Relaxed point defects in Ge3Te2Li2O13 (P-3)

Each is one defect in a periodic cell, named by the atoms that it adds and removes. Nearby atoms may have rearranged, and its site needn't be the most stable one. Unless it was free, the lattice is the bulk crystal's, which may come from another functional.

One interstitial Te atom (Ge12Li8O52Te9, charge +5, atomic moments summing to 0.9 μB), loosely relaxed in r2SCAN:
81
Lattice="9.8531 0 0 4.9266 8.5331 0 0 0 10.9175" pbc="T T T"
Te 2.463 1.422 0.455
O 4.376 1.378 1.002
O 9.153 1.362 1.029
O 6.541 2.95 1.046
O 11.389 3.106 0.99
O 3.99 4.199 1.022
O 9.031 7.233 1.04
O 6.407 8.314 1.004
O 8.958 4.203 1.065
O 6.685 5.665 1.066
O 11.549 5.725 1.102
O 13.909 7.14 1.105
O 11.499 8.47 1.106
Li 7.367 1.434 2.02
Li 4.951 5.708 2.02
Li 9.865 5.664 2.041
Te 9.751 2.841 2.079
Te 4.973 2.943 2.072
Te 7.454 7.023 2.098
Te 12.32 7.111 2.128
O 10.684 1.513 3.147
O 3.36 2.798 3.144
O 5.716 1.557 3.205
O 10.588 4.172 3.214
O 5.665 4.269 3.238
O 5.878 7.088 3.221
O 8.142 8.494 3.161
O 8.265 2.781 3.258
O 8.231 5.764 3.306
O 13.111 5.787 3.289
O 10.778 7.092 3.293
O 13.069 8.461 3.289
Ge 4.942 0.026 3.697
Ge 12.306 4.262 3.694
Ge 4.939 8.531 3.698
Ge 7.38 4.256 3.779
Li 2.474 1.434 4.508
O 4.548 0.156 5.384
O 0.307 0.288 5.385
O 2.546 3.854 5.38
O 7.243 4.054 5.459
Ge 12.313 4.336 7.042
Ge 9.927 8.519 7.047
Ge 14.722 8.503 7.048
Ge 7.378 4.256 7.15
O 6.7 0.111 7.516
O 11.344 5.746 7.499
O 4.136 6.958 7.508
O 1.689 0.013 7.586
O 4.079 1.466 7.594
O 1.629 2.803 7.588
O 9.103 4.347 7.605
O 6.476 5.724 7.628
O 9.009 1.427 7.719
O 6.573 2.753 7.693
O 4.116 4.292 7.711
O 9.053 7.104 7.703
Te 2.466 1.424 8.511
Li 12.318 7.114 8.632
Te 7.392 1.443 8.815
Te 4.946 5.687 8.792
Te 9.837 5.683 8.782
Li 4.959 2.841 8.924
Li 9.846 2.878 8.891
Li 7.371 7.091 8.892
O 10.811 4.365 9.745
O 8.192 0.01 9.763
O 5.764 1.25 9.771
O 8.136 2.852 9.829
O 5.797 4.358 9.826
O 8.255 5.61 9.807
O 3.308 5.709 9.753
O 10.674 7.081 9.755
O 5.602 7.186 9.756
O 3.281 0.223 9.921
O 1.02 1.316 9.917
O 3.096 2.73 9.917
Ge 12.311 4.553 10.847
Ge 7.398 4.273 10.867
Ge 10.098 8.387 10.858
Ge 14.544 8.389 10.857

One interstitial Te atom (Ge12Li8O52Te9, charge +3, atomic moments summing to 0.9 μB), loosely relaxed in r2SCAN:
81
Lattice="9.8531 0 0 4.9266 8.5331 0 0 0 10.9175" pbc="T T T"
O 6.64 2.883 1.013
O 8.942 4.289 1.012
O 6.578 5.572 1.012
O 6.418 8.423 1.01
O 4.221 1.374 1.079
O 11.442 2.965 1.07
O 11.573 5.621 1.129
O 9.065 7.249 1.123
O 13.934 7.195 1.104
O 11.421 8.492 1.104
O 9.168 1.354 1.184
O 3.951 4.149 1.213
Li 2.433 1.384 1.507
Te 5.045 2.813 1.935
Te 9.788 2.939 1.941
Te 7.322 7.006 1.94
Te 12.302 7.116 2.008
Li 7.449 1.4 2.074
Li 4.885 5.635 2.069
Li 9.811 5.732 2.076
O 8.349 2.782 3.219
O 5.653 4.118 3.22
O 5.749 1.559 3.251
O 10.523 4.182 3.262
O 8.167 5.727 3.254
O 13.105 5.841 3.314
O 5.768 6.967 3.284
O 10.778 7.053 3.303
O 13.001 8.457 3.309
O 0.919 1.372 3.373
O 3.181 2.792 3.398
O 3.256 0.163 3.493
Ge 5.069 0.014 3.809
Ge 7.384 4.221 3.756
Ge 12.21 4.409 3.76
Ge 4.841 8.366 3.777
Te 2.425 1.477 4.7
O 0.321 0.094 5.476
O 4.825 0.278 5.512
O 2.311 3.978 5.466
O 7.35 4.115 5.458
Ge 7.378 4.234 7.168
Ge 12.273 4.262 7.218
Ge 4.934 8.503 7.224
Ge 4.949 0.021 7.25
O 8.923 1.419 7.648
O 4.144 4.329 7.636
O 6.449 5.686 7.645
O 11.377 5.731 7.632
O 4.112 6.981 7.624
O 9.064 7.022 7.644
O 1.735 0.082 7.675
O 6.67 0.055 7.668
O 3.972 1.457 7.686
O 1.668 2.707 7.671
O 6.588 2.716 7.686
O 9.1 4.342 7.651
Li 4.911 2.821 8.843
Li 9.85 2.842 8.819
Te 4.918 5.659 8.843
Te 9.834 5.687 8.848
Li 7.375 7.107 8.822
Te 2.452 1.414 8.912
Te 7.393 1.417 8.873
Li 12.317 7.098 8.856
O 0.81 1.335 9.837
O 5.756 1.306 9.82
O 8.158 2.861 9.825
O 5.778 4.283 9.817
O 10.744 4.323 9.798
O 3.306 5.594 9.847
O 8.206 5.625 9.807
O 5.638 7.125 9.781
O 10.603 7.113 9.826
O 3.346 0.047 9.859
O 8.262 0.049 9.853
O 3.189 2.871 9.874
Ge 7.381 4.267 10.816
Ge 12.294 4.287 10.874
Ge 9.873 8.492 10.876
Ge 14.755 8.498 10.866

One interstitial Ge atom (Ge13Li8O52Te8, charge +4), loosely relaxed in r2SCAN:
81
Lattice="9.8531 0 0 4.9266 8.5331 0 0 0 10.9175" pbc="T T T"
Ge 2.464 1.422 0.315
O 9.141 1.353 1.044
O 6.495 2.935 1.043
O 3.992 4.207 1.049
O 8.992 4.161 1.04
O 6.678 5.707 1.042
O 9.037 7.24 1.045
O 6.503 8.521 1.05
O 4.149 1.371 1.052
O 11.519 2.908 1.051
O 11.565 5.679 1.07
O 13.932 7.176 1.069
O 11.451 8.48 1.071
Li 7.362 1.446 2.007
Li 4.96 5.701 2.009
Li 9.847 5.652 2.005
Te 9.817 2.807 2.06
Te 4.912 2.895 2.065
Te 7.44 7.099 2.06
Te 12.316 7.111 2.05
O 5.696 1.51 3.155
O 10.635 1.511 3.244
O 8.286 2.794 3.223
O 5.669 4.222 3.237
O 10.621 4.177 3.155
O 8.215 5.778 3.222
O 13.129 5.817 3.249
O 5.852 7.111 3.155
O 8.152 8.453 3.247
O 13.03 8.462 3.25
O 3.383 2.833 3.251
O 10.791 7.053 3.251
Ge 7.393 4.266 3.731
Ge 12.316 4.31 3.698
Ge 9.889 8.509 3.698
Ge 14.742 8.513 3.696
Li 2.463 1.419 4.411
O 0.245 0.134 5.393
O 4.686 0.146 5.395
O 2.457 3.993 5.396
O 7.451 4.268 5.434
Ge 7.394 4.267 7.14
Ge 12.31 4.352 7.079
Ge 9.926 8.496 7.078
Ge 14.71 8.491 7.077
O 1.681 0.025 7.571
O 6.693 0.095 7.571
O 4.065 1.448 7.57
O 1.64 2.801 7.573
O 6.588 2.75 7.646
O 6.474 5.719 7.641
O 11.35 5.753 7.575
O 4.123 6.958 7.572
O 8.987 1.429 7.695
O 4.129 4.304 7.696
O 9.107 4.33 7.659
O 9.05 7.072 7.7
Te 2.463 1.425 8.547
Li 12.316 7.112 8.728
Te 7.384 1.446 8.824
Te 4.948 5.684 8.823
Te 9.837 5.676 8.83
Li 4.937 2.842 8.902
Li 9.848 2.86 8.896
Li 7.38 7.103 8.893
O 8.224 0.038 9.773
O 5.746 1.287 9.785
O 8.123 2.855 9.834
O 5.8 4.337 9.829
O 10.796 4.335 9.786
O 8.243 5.613 9.834
O 3.312 5.661 9.776
O 10.637 7.106 9.777
O 5.631 7.181 9.784
O 3.271 0.212 9.897
O 1.01 1.331 9.898
O 3.111 2.73 9.899
Ge 14.622 8.456 10.849
Ge 7.389 4.268 10.889
Ge 12.33 4.441 10.85
Ge 9.998 8.438 10.851

One interstitial Ge atom (Ge13Li8O52Te8, charge +2), loosely relaxed in r2SCAN:
81
Lattice="9.8531 0 0 4.9266 8.5331 0 0 0 10.9175" pbc="T T T"
Ge 12.32 4.303 0.019
Ge 9.884 8.509 0.019
Ge 14.744 8.514 0.018
O 4.201 1.388 1.044
O 6.555 2.917 1.047
O 11.475 2.942 1.044
O 8.973 4.217 1.048
O 6.639 5.66 1.047
O 6.492 8.463 1.045
O 9.108 1.372 1.09
O 4.025 4.222 1.091
O 11.574 5.669 1.102
O 9.034 7.198 1.089
O 13.935 7.186 1.103
O 11.439 8.472 1.104
Li 2.464 1.419 1.97
Te 4.936 2.84 2.014
Te 9.85 2.851 2.012
Te 7.384 7.1 2.013
Li 7.395 1.43 2.071
Li 4.935 5.677 2.07
Li 9.842 5.684 2.07
Te 12.316 7.108 2.076
O 5.717 1.52 3.239
O 10.666 1.537 3.216
O 3.391 2.79 3.219
O 8.323 2.82 3.222
O 5.675 4.178 3.225
O 10.601 4.187 3.239
O 8.173 5.793 3.224
O 5.851 7.084 3.241
O 8.113 8.465 3.216
O 13.089 5.788 3.315
O 10.787 7.098 3.316
O 13.073 8.438 3.316
Ge 0.023 0.012 3.715
Ge 4.902 0.01 3.714
Ge 2.463 4.236 3.715
Ge 7.391 4.263 3.726
O 7.399 4.255 5.446
O 0.311 0.199 5.46
O 4.596 0.164 5.459
O 2.479 3.899 5.459
Ge 2.461 1.417 5.844
Ge 7.391 4.265 7.162
Ge 12.322 4.318 7.177
Ge 9.895 8.5 7.177
Ge 14.729 8.511 7.178
O 6.676 0.08 7.599
O 1.719 0.164 7.603
O 3.922 1.406 7.603
O 8.919 1.446 7.647
O 1.745 2.693 7.606
O 4.181 4.35 7.647
O 11.37 5.741 7.602
O 4.12 6.976 7.6
O 6.591 2.74 7.669
O 9.111 4.338 7.667
O 6.465 5.718 7.663
O 9.068 7.001 7.65
Li 9.839 2.847 8.84
Li 4.938 2.855 8.841
Li 7.394 7.093 8.837
Te 7.389 1.432 8.876
Te 4.936 5.683 8.874
Te 9.844 5.68 8.876
Li 12.315 7.11 8.854
Te 2.464 1.421 9.002
O 3.367 0.023 9.833
O 8.272 0.049 9.814
O 0.802 1.336 9.833
O 5.73 1.289 9.771
O 3.222 2.902 9.834
O 8.131 2.872 9.832
O 5.813 4.32 9.83
O 10.796 4.316 9.773
O 3.298 5.608 9.815
O 8.224 5.604 9.831
O 10.6 7.137 9.816
O 5.643 7.19 9.771
Ge 7.39 4.265 10.912

One interstitial Ge atom (Ge13Li8O52Te8, charge +3, atomic moments summing to 0.9 μB), loosely relaxed in r2SCAN:
81
Lattice="9.8531 0 0 4.9266 8.5331 0 0 0 10.9175" pbc="T T T"
Ge 7.387 4.268 0.045
Ge 2.464 1.423 0.17
O 11.557 5.63 1.001
O 13.98 7.195 1.001
O 11.412 8.512 1.002
O 1.62 0.029 1.092
O 4.091 1.389 1.095
O 9.154 1.372 1.093
O 1.68 2.85 1.094
O 6.477 2.927 1.097
O 4.001 4.188 1.101
O 9.007 4.151 1.092
O 6.677 5.725 1.093
O 9.014 7.243 1.094
Te 12.316 7.111 1.897
Li 7.357 1.453 1.987
Li 9.844 5.647 1.986
Li 4.967 5.705 1.992
Te 9.856 2.79 2.106
Te 4.876 2.871 2.114
Te 7.434 7.141 2.105
O 13.185 5.861 3.066
O 10.799 6.984 3.067
O 12.965 8.49 3.067
O 5.659 1.495 3.239
O 8.299 2.805 3.249
O 10.652 4.154 3.239
O 8.199 5.785 3.247
O 5.855 7.148 3.238
O 5.672 4.203 3.271
O 10.571 1.481 3.39
O 3.387 2.907 3.401
O 8.209 8.414 3.392
Ge 12.354 4.439 3.715
Ge 9.976 8.411 3.714
Ge 14.613 8.483 3.713
Ge 7.394 4.267 3.759
Li 2.46 1.424 4.142
O 12.517 4.863 5.377
O 10.253 8.059 5.378
O 14.171 8.426 5.377
O 7.467 4.286 5.467
Ge 12.374 4.5 7.047
Ge 14.55 8.471 7.049
Ge 10.022 8.362 7.051
O 1.567 0.077 7.179
O 4.077 1.316 7.179
O 1.752 2.87 7.159
Ge 7.396 4.266 7.177
O 6.742 0.074 7.66
O 6.58 2.756 7.681
O 9.106 4.313 7.704
O 6.484 5.721 7.678
O 11.343 5.804 7.664
O 4.083 6.924 7.659
O 8.988 1.446 7.77
O 4.144 4.293 7.767
O 9.035 7.059 7.773
Te 2.462 1.428 8.195
Li 12.316 7.111 8.849
Te 7.363 1.459 8.877
Te 9.836 5.648 8.885
Te 4.97 5.692 8.876
Li 9.831 2.816 8.996
Li 4.908 2.875 8.985
Li 7.423 7.113 8.981
O 8.21 0.064 9.832
O 5.691 1.303 9.756
O 10.81 4.278 9.761
O 3.342 5.658 9.835
O 10.62 7.081 9.837
O 5.672 7.219 9.755
O 3.336 0.183 9.932
O 0.951 1.288 9.934
O 3.105 2.801 9.936
O 8.098 2.86 9.894
O 5.816 4.351 9.887
O 8.249 5.59 9.894
Ge 12.36 4.372 10.839
Ge 9.922 8.448 10.838
Ge 14.669 8.516 10.836

O in place of one Li atom (Ge12Li7O53Te8, charge +1), loosely relaxed in r2SCAN:
80
Lattice="9.8531 0 0 4.9266 8.5331 0 0 0 10.9175" pbc="T T T"
Ge 4.964 8.485 0.029
Ge 2.589 4.223 0.104
Ge 7.358 4.393 0.069
O 4.219 1.396 1.043
O 9.138 1.402 1.046
O 6.601 2.948 1.043
O 11.436 8.429 1.029
O 11.484 2.926 1.06
O 4.117 4.211 1.095
O 8.95 4.245 1.114
O 11.589 5.614 1.05
O 6.641 5.712 1.117
O 9.021 7.195 1.082
O 13.957 7.165 1.068
O 6.528 8.476 1.106
Li 2.487 1.432 2.049
Li 7.422 1.397 1.984
Te 4.986 2.819 2.029
Te 9.852 2.846 2.042
Te 12.327 7.088 2.018
Li 4.951 5.696 2.12
Li 9.865 5.686 2.065
Te 7.419 7.138 2.085
O 5.792 1.505 3.186
O 10.647 1.524 3.245
O 3.428 2.808 3.225
O 5.694 4.186 3.199
O 10.629 4.179 3.237
O 13.119 5.773 3.215
O 10.797 7.067 3.234
O 13.069 8.452 3.195
O 8.334 2.815 3.253
O 8.191 5.797 3.288
O 5.875 7.096 3.266
O 8.182 8.475 3.272
Ge 4.982 0.004 3.72
Ge 9.846 0.001 3.733
Ge 2.493 4.247 3.74
Ge 7.397 4.258 3.731
O 5.052 0.166 5.425
O 7.169 4.114 5.427
O 14.71 8.431 5.445
O 12.334 4.344 5.453
Ge 4.937 0.078 7.13
Ge 7.317 4.265 7.127
Ge 2.46 4.229 7.167
Ge 4.935 8.494 7.16
O 9.038 4.443 7.487
O 9.017 7.091 7.536
O 1.732 0.064 7.618
O 8.917 1.413 7.591
O 1.677 2.717 7.635
O 6.639 0.031 7.67
O 4.02 1.5 7.668
O 6.614 2.736 7.74
O 4.169 4.321 7.686
O 6.414 5.706 7.654
O 11.372 5.654 7.721
O 4.108 6.998 7.71
Te 9.714 5.748 8.704
Te 2.448 1.425 8.834
Te 7.451 1.363 8.805
Li 4.951 2.818 8.92
Te 4.902 5.661 8.885
Li 12.278 7.062 8.896
Li 7.315 7.154 8.858
O 3.403 0.072 9.783
O 8.312 0.063 9.847
O 0.909 1.15 9.834
O 5.86 1.339 9.836
O 3.147 2.89 9.832
O 8.19 3.041 9.814
O 9.769 3.045 9.763
O 8.164 5.655 9.783
O 10.541 7.068 9.787
O 5.819 4.314 9.862
O 10.432 4.288 9.876
O 3.25 5.545 9.852
O 5.651 7.087 9.856
Ge 9.859 8.51 10.889

O in place of one Li atom (Ge12Li7O53Te8, charge +3), loosely relaxed in r2SCAN:
80
Lattice="9.8531 0 0 4.9266 8.5331 0 0 0 10.9175" pbc="T T T"
Ge 4.943 8.456 0.046
Ge 9.838 8.516 0.012
Ge 2.682 4.235 0.144
Ge 7.317 4.463 0.146
O 4.223 1.428 1.043
O 9.126 1.452 0.978
O 11.48 2.949 1.016
O 6.625 2.96 1.021
O 11.596 5.606 1.02
O 11.429 8.423 1.027
O 4.18 4.234 1.119
O 8.959 4.28 1.083
O 6.607 5.767 1.146
O 8.988 7.203 1.085
O 13.956 7.166 1.082
O 6.503 8.493 1.105
Li 7.43 1.401 1.99
Li 2.487 1.458 2.046
Te 9.864 2.885 2.045
Te 12.32 7.081 2.025
Te 5.011 2.828 2.057
Li 9.856 5.709 2.083
Te 7.403 7.168 2.126
Li 4.949 5.716 2.186
O 5.814 1.504 3.175
O 10.638 1.53 3.186
O 3.432 2.828 3.228
O 8.337 2.832 3.216
O 5.718 4.193 3.206
O 10.64 4.199 3.226
O 13.116 5.783 3.215
O 10.786 7.067 3.227
O 13.063 8.469 3.179
O 8.184 5.809 3.306
O 5.865 7.125 3.287
O 8.179 8.509 3.273
Ge 4.985 0.012 3.709
Ge 9.83 0.027 3.733
Ge 2.499 4.26 3.758
Ge 7.41 4.262 3.759
O 9.861 0.015 5.44
O 5.04 0.218 5.406
O 7.165 3.969 5.433
O 12.266 4.421 5.465
Ge 4.892 0.075 7.091
Ge 7.31 4.247 7.106
Ge 4.951 8.482 7.142
Ge 2.482 4.222 7.161
O 9.034 4.464 7.468
O 8.975 7.097 7.531
O 8.893 1.367 7.6
O 1.677 2.72 7.641
O 6.428 5.698 7.636
O 11.521 8.477 7.636
O 1.725 0.079 7.673
O 4.035 1.509 7.681
O 4.188 4.313 7.681
O 4.123 6.986 7.688
O 11.374 5.605 7.815
O 6.673 2.748 7.858
Te 9.685 5.777 8.687
Te 7.405 1.23 8.762
Te 2.473 1.453 8.835
Li 7.311 7.169 8.837
Te 4.921 5.661 8.863
Li 12.272 6.988 8.938
Li 4.984 2.817 8.96
O 9.657 3.026 9.35
O 3.376 0.079 9.799
O 5.86 1.299 9.841
O 3.172 2.911 9.836
O 10.302 4.088 9.836
O 8.139 5.594 9.767
O 10.506 7.045 9.811
O 5.671 7.109 9.847
O 13.229 8.525 9.844
O 0.892 1.237 9.89
O 8.415 2.849 9.926
O 5.847 4.333 9.88
O 3.298 5.545 9.866

O in place of one Li atom (Ge12Li7O53Te8, charge -1), loosely relaxed in r2SCAN:
80
Lattice="9.8531 0 0 4.9266 8.5331 0 0 0 10.9175" pbc="T T T"
Ge 2.536 4.231 0.075
O 11.417 8.422 1.049
O 4.176 1.361 1.058
O 9.146 1.375 1.109
O 6.56 2.88 1.06
O 4.076 4.173 1.071
O 6.683 5.645 1.059
O 9.024 7.16 1.074
O 13.964 7.198 1.083
O 6.516 8.456 1.114
O 1.677 2.886 1.17
O 8.904 4.19 1.184
O 11.624 5.624 1.174
Li 7.408 1.397 2.008
Te 4.945 2.791 2.018
Li 4.944 5.669 2.019
Te 7.408 7.084 2.045
Te 12.338 7.11 2.044
Li 2.474 1.385 2.103
Te 9.872 2.825 2.07
Li 9.877 5.667 2.082
O 5.673 4.184 3.126
O 5.746 1.495 3.213
O 13.165 5.8 3.23
O 13.066 8.463 3.233
O 10.65 1.495 3.298
O 3.425 2.81 3.269
O 8.343 2.789 3.312
O 10.627 4.158 3.296
O 8.168 5.765 3.299
O 5.873 7.059 3.253
O 10.799 7.071 3.267
O 8.171 8.417 3.273
Ge 7.356 4.222 3.722
Ge 2.51 4.28 3.739
Ge 4.929 8.497 3.75
Ge 9.887 8.519 3.768
O 6.904 4.088 5.389
O 12.413 4.493 5.446
O 5.053 0.127 5.478
O 4.848 8.376 5.465
Ge 7.249 4.254 7.08
Ge 4.974 0.031 7.212
Ge 2.456 4.231 7.159
O 8.966 4.567 7.221
Ge 14.728 8.511 7.189
O 1.813 2.59 7.364
O 8.907 1.442 7.629
O 9.032 7.058 7.593
O 1.673 0.034 7.662
O 6.685 0.073 7.701
O 4.017 1.436 7.711
O 6.576 2.733 7.724
O 4.159 4.333 7.702
O 6.395 5.714 7.666
O 11.401 5.712 7.657
O 4.087 6.999 7.725
Te 9.761 5.611 8.682
Te 2.391 1.426 8.829
Te 7.449 1.443 8.898
Li 4.912 2.805 8.893
Te 4.896 5.677 8.899
Li 7.368 7.112 8.854
Li 12.262 7.095 8.921
O 10.414 3.821 9.048
O 8.202 5.527 9.741
O 10.491 7.083 9.734
O 3.311 0.071 9.823
O 5.786 1.293 9.84
O 3.102 2.913 9.769
O 8.302 0.055 9.859
O 0.834 1.305 9.859
O 8.117 2.876 9.88
O 5.786 4.312 9.861
O 3.284 5.589 9.878
O 5.672 7.113 9.856
O 10.705 4.551 10.318
Ge 9.833 8.481 10.847
Ge 7.388 4.232 10.903
Ge 4.955 8.525 10.912

O in place of one Li atom (Ge12Li7O53Te8, charge -3), loosely relaxed in r2SCAN:
80
Lattice="9.8531 0 0 4.9266 8.5331 0 0 0 10.9175" pbc="T T T"
O 4.208 1.412 1.084
O 9.111 1.402 1.13
O 6.564 2.946 1.138
O 4.048 4.221 1.104
O 8.971 4.211 1.108
O 6.688 5.626 1.096
O 11.613 5.677 1.129
O 9.048 7.238 1.089
O 13.96 7.228 1.097
O 6.504 8.46 1.142
O 11.439 8.505 1.14
O 11.536 3.014 1.191
Li 2.47 1.41 2.023
Li 4.956 5.706 2.023
Li 9.878 5.712 2.013
Te 7.425 7.106 2.02
Li 7.406 1.441 2.096
Te 4.932 2.85 2.053
Te 9.863 2.857 2.053
Te 12.351 7.144 2.062
O 8.228 5.798 3.242
O 13.144 5.802 3.242
O 5.881 7.04 3.217
O 5.713 1.531 3.287
O 10.654 1.542 3.269
O 3.409 2.836 3.296
O 8.328 2.842 3.292
O 5.674 4.196 3.268
O 10.593 4.199 3.308
O 10.821 7.103 3.297
O 13.139 8.446 3.318
O 8.155 8.457 3.264
Ge 7.397 4.296 3.744
Ge 12.323 4.294 3.742
Ge 4.932 0 3.791
Ge 5.018 8.506 3.814
O 7.311 4.43 5.457
O 12.371 4.451 5.459
O 5.477 8.389 5.472
O 9.794 8.505 5.51
O 8.078 0.839 6.524
Ge 9.67 0.244 7.073
Ge 2.495 4.311 7.191
Ge 7.396 4.313 7.188
Ge 4.834 0.002 7.256
O 1.742 2.777 7.579
O 6.588 2.796 7.633
O 9.113 4.392 7.608
O 3.962 1.495 7.667
O 4.209 4.407 7.667
O 11.39 5.723 7.707
O 6.487 5.762 7.7
O 9.019 6.973 7.713
O 4.165 7.093 7.708
O 1.634 0.128 7.766
O 11.353 8.481 7.944
O 9.446 1.605 8.29
Te 7.58 1.434 8.673
Te 2.383 1.476 8.881
Li 4.983 2.829 8.907
Te 9.845 5.626 8.904
Te 4.928 5.777 8.865
Li 12.281 7.134 8.944
Li 7.399 7.173 8.878
O 3.427 0.117 9.796
O 3.205 2.927 9.821
O 8.049 2.921 9.833
O 5.77 4.383 9.845
O 8.251 0.058 9.892
O 5.894 1.396 9.863
O 10.766 4.32 9.885
O 3.31 5.639 9.859
O 8.217 5.596 9.857
O 10.573 7.053 9.936
O 5.696 7.158 9.907
O 1.059 1.375 10.188
Ge 5.004 0.071 10.819
Ge 9.843 0.043 10.881
Ge 7.37 4.234 10.873
Ge 12.329 4.292 10.903

O in place of one Li atom (Ge12Li7O53Te8, charge +2, atomic moments summing to 0.9 μB), loosely relaxed in r2SCAN:
80
Lattice="9.8531 0 0 4.9266 8.5331 0 0 0 10.9175" pbc="T T T"
Ge 4.954 8.478 0.049
Ge 2.659 4.223 0.14
Ge 7.346 4.441 0.114
O 4.227 1.414 1.045
O 9.14 1.418 1.031
O 11.484 2.938 1.033
O 6.626 2.953 1.022
O 11.595 5.602 1.03
O 11.434 8.419 1.031
O 4.169 4.224 1.111
O 8.965 4.259 1.092
O 6.628 5.744 1.137
O 9.008 7.195 1.089
O 13.962 7.163 1.08
O 6.523 8.485 1.11
Li 7.438 1.393 1.988
Te 5.012 2.82 2.043
Te 9.864 2.858 2.046
Te 12.327 7.079 2.024
Li 2.491 1.446 2.052
Li 9.863 5.691 2.08
Te 7.414 7.157 2.113
Li 4.957 5.706 2.163
O 5.818 1.501 3.177
O 10.655 1.53 3.228
O 3.441 2.816 3.228
O 8.339 2.822 3.233
O 5.718 4.187 3.196
O 10.638 4.185 3.233
O 13.118 5.767 3.211
O 10.797 7.062 3.236
O 13.07 8.451 3.196
O 8.191 5.801 3.303
O 5.876 7.108 3.285
O 8.188 8.492 3.279
Ge 4.991 0.007 3.714
Ge 9.845 0.016 3.735
Ge 2.499 4.244 3.755
Ge 7.411 4.258 3.751
O 5.049 0.219 5.413
O 7.14 4.005 5.429
O 14.754 8.494 5.445
O 12.299 4.397 5.464
Ge 4.905 0.091 7.106
Ge 7.297 4.26 7.109
Ge 2.476 4.23 7.168
Ge 4.941 8.481 7.153
O 9.019 4.494 7.445
O 8.987 7.111 7.53
O 8.896 1.382 7.593
O 1.676 2.726 7.646
O 6.413 5.71 7.639
O 11.533 8.512 7.647
O 1.722 0.075 7.659
O 4.016 1.513 7.68
O 4.181 4.32 7.69
O 4.109 6.989 7.699
O 6.645 2.743 7.81
O 11.371 5.625 7.786
Te 9.686 5.782 8.689
Te 7.419 1.276 8.78
Te 2.452 1.441 8.849
Li 4.971 2.821 8.945
Te 4.914 5.668 8.88
Li 12.272 7.014 8.933
Li 7.303 7.172 8.852
O 9.655 3.065 9.349
O 8.303 0.019 9.85
O 3.385 0.079 9.8
O 5.856 1.312 9.839
O 3.164 2.906 9.834
O 10.309 4.151 9.823
O 8.135 5.629 9.765
O 10.517 7.052 9.807
O 0.888 1.224 9.877
O 8.328 2.907 9.884
O 5.847 4.326 9.87
O 3.28 5.543 9.869
O 5.657 7.109 9.852
Ge 9.846 8.509 10.916

O in place of one Li atom (Ge12Li7O53Te8, charge -2, atomic moments summing to 0.9 μB), loosely relaxed in r2SCAN:
80
Lattice="9.8531 0 0 4.9266 8.5331 0 0 0 10.9175" pbc="T T T"
Ge 9.867 0.042 0.032
Ge 7.394 4.292 0.035
Ge 12.301 4.299 0.024
O 13.934 7.198 1.05
O 4.179 1.417 1.113
O 9.107 1.414 1.144
O 6.548 2.952 1.133
O 4.025 4.225 1.112
O 6.672 5.669 1.112
O 11.572 5.683 1.124
O 9.009 7.231 1.117
O 6.537 8.519 1.085
O 11.401 8.502 1.129
O 11.494 2.981 1.181
O 8.958 4.229 1.176
Li 4.929 5.719 2.043
Li 2.453 1.436 2.119
Li 7.393 1.432 2.12
Te 9.853 2.843 2.109
Te 4.919 2.863 2.069
Li 9.849 5.717 2.099
Te 7.372 7.149 2.066
Te 12.338 7.143 2.052
O 5.797 7.117 3.143
O 13.12 5.805 3.243
O 13.1 8.442 3.236
O 5.707 1.546 3.291
O 10.642 1.506 3.314
O 3.394 2.842 3.304
O 8.31 2.845 3.326
O 5.66 4.215 3.264
O 10.593 4.194 3.342
O 8.165 5.828 3.301
O 10.792 7.104 3.289
O 8.147 8.473 3.297
Ge 4.937 0.01 3.8
Ge 7.372 4.299 3.779
Ge 12.323 4.302 3.774
Ge 4.927 8.528 3.971
O 4.946 0.025 5.524
O 9.015 0.691 5.495
O 7.236 4.29 5.498
O 12.411 4.442 5.491
O 5.695 7.835 5.499
Ge 9.824 0.054 7.034
Ge 7.39 4.307 7.225
Ge 12.34 4.31 7.219
Ge 4.942 0.059 7.267
O 1.71 2.781 7.624
O 9.109 4.438 7.619
O 6.667 0.143 7.725
O 1.656 0.156 7.744
O 3.982 1.493 7.714
O 6.622 2.784 7.733
O 4.204 4.396 7.71
O 11.401 5.747 7.713
O 6.476 5.766 7.72
O 9.087 7.05 7.726
O 4.125 7.082 7.725
O 8.997 1.47 7.835
Te 2.374 1.493 8.911
Te 7.483 1.492 8.943
Li 4.932 2.86 8.913
Te 9.858 5.663 8.912
Te 4.931 5.756 8.909
Li 7.408 7.178 8.88
Li 12.31 7.172 8.899
O 3.355 0.127 9.85
O 8.265 0.087 9.942
O 5.8 1.364 9.871
O 3.179 2.924 9.866
O 8.121 2.947 9.927
O 10.756 4.35 9.896
O 5.803 4.377 9.88
O 3.299 5.638 9.863
O 8.233 5.622 9.873
O 5.69 7.174 9.892
O 10.579 7.151 9.874
O 0.851 1.398 9.983
Ge 4.923 0.032 10.914
